Relaxed surfaces of C9N20Mg11O2Al2H2Cl2 (P-3m1)

Miller indices refer to the conventional cell with roughly a = 3.2 Å, c = 59.0 Å. A slab's termination, or an adsorbate's site, needn't be the most stable one. Unless it was free, the lattice is the bulk crystal's, which may come from another functional.

A (0001) slab (2 Al, 9 C, 2 Cl, 2 H, 11 Mg, 20 N and 2 O atoms), relaxed in r2SCAN+rVV10 with the first 41 atoms held:
48
Lattice="3.22 0 0 -1.61 2.7886 0 0 0 71.301" pbc="T T F"
C 1.61 0.93 11.759
N 1.61 0.93 12.981
Mg 0 0 14.116
N 0 1.859 15.253
C 0 1.859 16.476
N 0 1.859 17.698
Mg 1.61 0.93 18.835
N 0 0 19.972
C 0 0 21.195
N 0 0 22.417
Mg 0 1.859 23.555
N 1.61 0.93 24.692
C 1.61 0.93 25.914
N 1.61 0.93 27.137
Mg 0 0 28.262
O 0 1.859 29.451
Mg 1.61 0.93 30.64
N 0 0 31.766
C 0 0 32.988
N 0 0 34.211
Mg 0 1.859 35.336
O 1.61 0.93 36.525
Mg 0 0 37.715
N 0 1.859 38.84
C 0 1.859 40.062
N 0 1.859 41.285
Mg 1.61 0.93 42.422
N 0 0 43.559
C 0 0 44.782
N 0 0 46.004
Mg 0 1.859 47.142
N 1.61 0.93 48.279
C 1.61 0.93 49.501
N 1.61 0.93 50.724
Mg 0 0 51.861
N 0 1.859 52.996
C 0 1.859 54.218
N 0 1.859 55.422
Al 0 1.859 57.158
N 0 0 57.794
H 0 0 58.817
H 0 0 7.157
N 0 0 8.181
Al 1.61 0.93 8.819
N 1.61 0.93 10.555
Cl 0 1.859 61.122
Mg 0 0 62.634
Cl 1.61 0.93 64.142

A (0001) slab (4 Al, 18 C, 4 Cl, 4 H, 22 Mg, 40 N and 4 O atoms), relaxed in r2SCAN+rVV10 with the first 50 atoms held:
96
Lattice="3.22 0 0 -1.61 2.7886 0 0 0 130.5845" pbc="T T F"
Mg 0 1.859 35.336
O 1.61 0.93 36.525
Mg 0 0 37.715
N 0 1.859 38.84
C 0 1.859 40.062
N 0 1.859 41.285
Mg 1.61 0.93 42.422
N 0 0 43.559
C 0 0 44.782
N 0 0 46.004
Mg 0 1.859 47.142
N 1.61 0.93 48.279
C 1.61 0.93 49.501
N 1.61 0.93 50.724
Mg 0 0 51.861
N 0 1.859 52.996
C 0 1.859 54.218
N 0 1.859 55.422
Al 0 1.859 57.158
N 0 0 57.794
H 0 0 58.817
Cl 0 1.859 61.119
Mg 0 0 62.63
Cl 1.61 0.93 64.141
H 0 0 66.444
N 0 0 67.466
Al 1.61 0.93 68.102
N 1.61 0.93 69.838
C 1.61 0.93 71.042
N 1.61 0.93 72.264
Mg 0 0 73.399
N 0 1.859 74.537
C 0 1.859 75.759
N 0 1.859 76.982
Mg 1.61 0.93 78.119
N 0 0 79.256
C 0 0 80.478
N 0 0 81.701
Mg 0 1.859 82.838
N 1.61 0.93 83.975
C 1.61 0.93 85.198
N 1.61 0.93 86.421
Mg 0 0 87.546
O 0 1.859 88.735
Mg 1.61 0.93 89.924
N 0 0 91.049
C 0 0 92.272
N 0 0 93.495
Mg 0 1.859 94.62
O 1.61 0.93 95.809
H 0 0 7.157
N 0 0 8.181
Al 1.61 0.93 8.819
N 1.61 0.93 10.555
C 1.61 0.93 11.759
N 1.61 0.93 12.981
Mg 0 0 14.116
N 0 1.859 15.253
C 0 1.859 16.476
N 0 1.859 17.698
Mg 1.61 0.93 18.835
N 0 0 19.972
C 0 0 21.195
N 0 0 22.417
Mg 0 1.859 23.555
N 1.61 0.93 24.692
C 1.61 0.93 25.914
N 1.61 0.93 27.137
Mg 0 0 28.262
O 0 1.859 29.451
Mg 1.61 0.93 30.64
N 0 0 31.766
C 0 0 32.988
N 0 0 34.211
Mg 0 0 96.998
N 0 1.859 98.123
C 0 1.859 99.346
N 0 1.859 100.568
Mg 1.61 0.93 101.706
N 0 0 102.843
C 0 0 104.065
N 0 0 105.288
Mg 0 1.859 106.425
N 1.61 0.93 107.562
C 1.61 0.93 108.785
N 1.61 0.93 110.007
Mg 0 0 111.145
N 0 1.859 112.28
C 0 1.859 113.502
N 0 1.859 114.706
Al 0 1.859 116.442
N 0 0 117.077
H 0 0 118.1
Cl 0 1.859 120.406
Mg 0 0 121.917
Cl 1.61 0.93 123.426
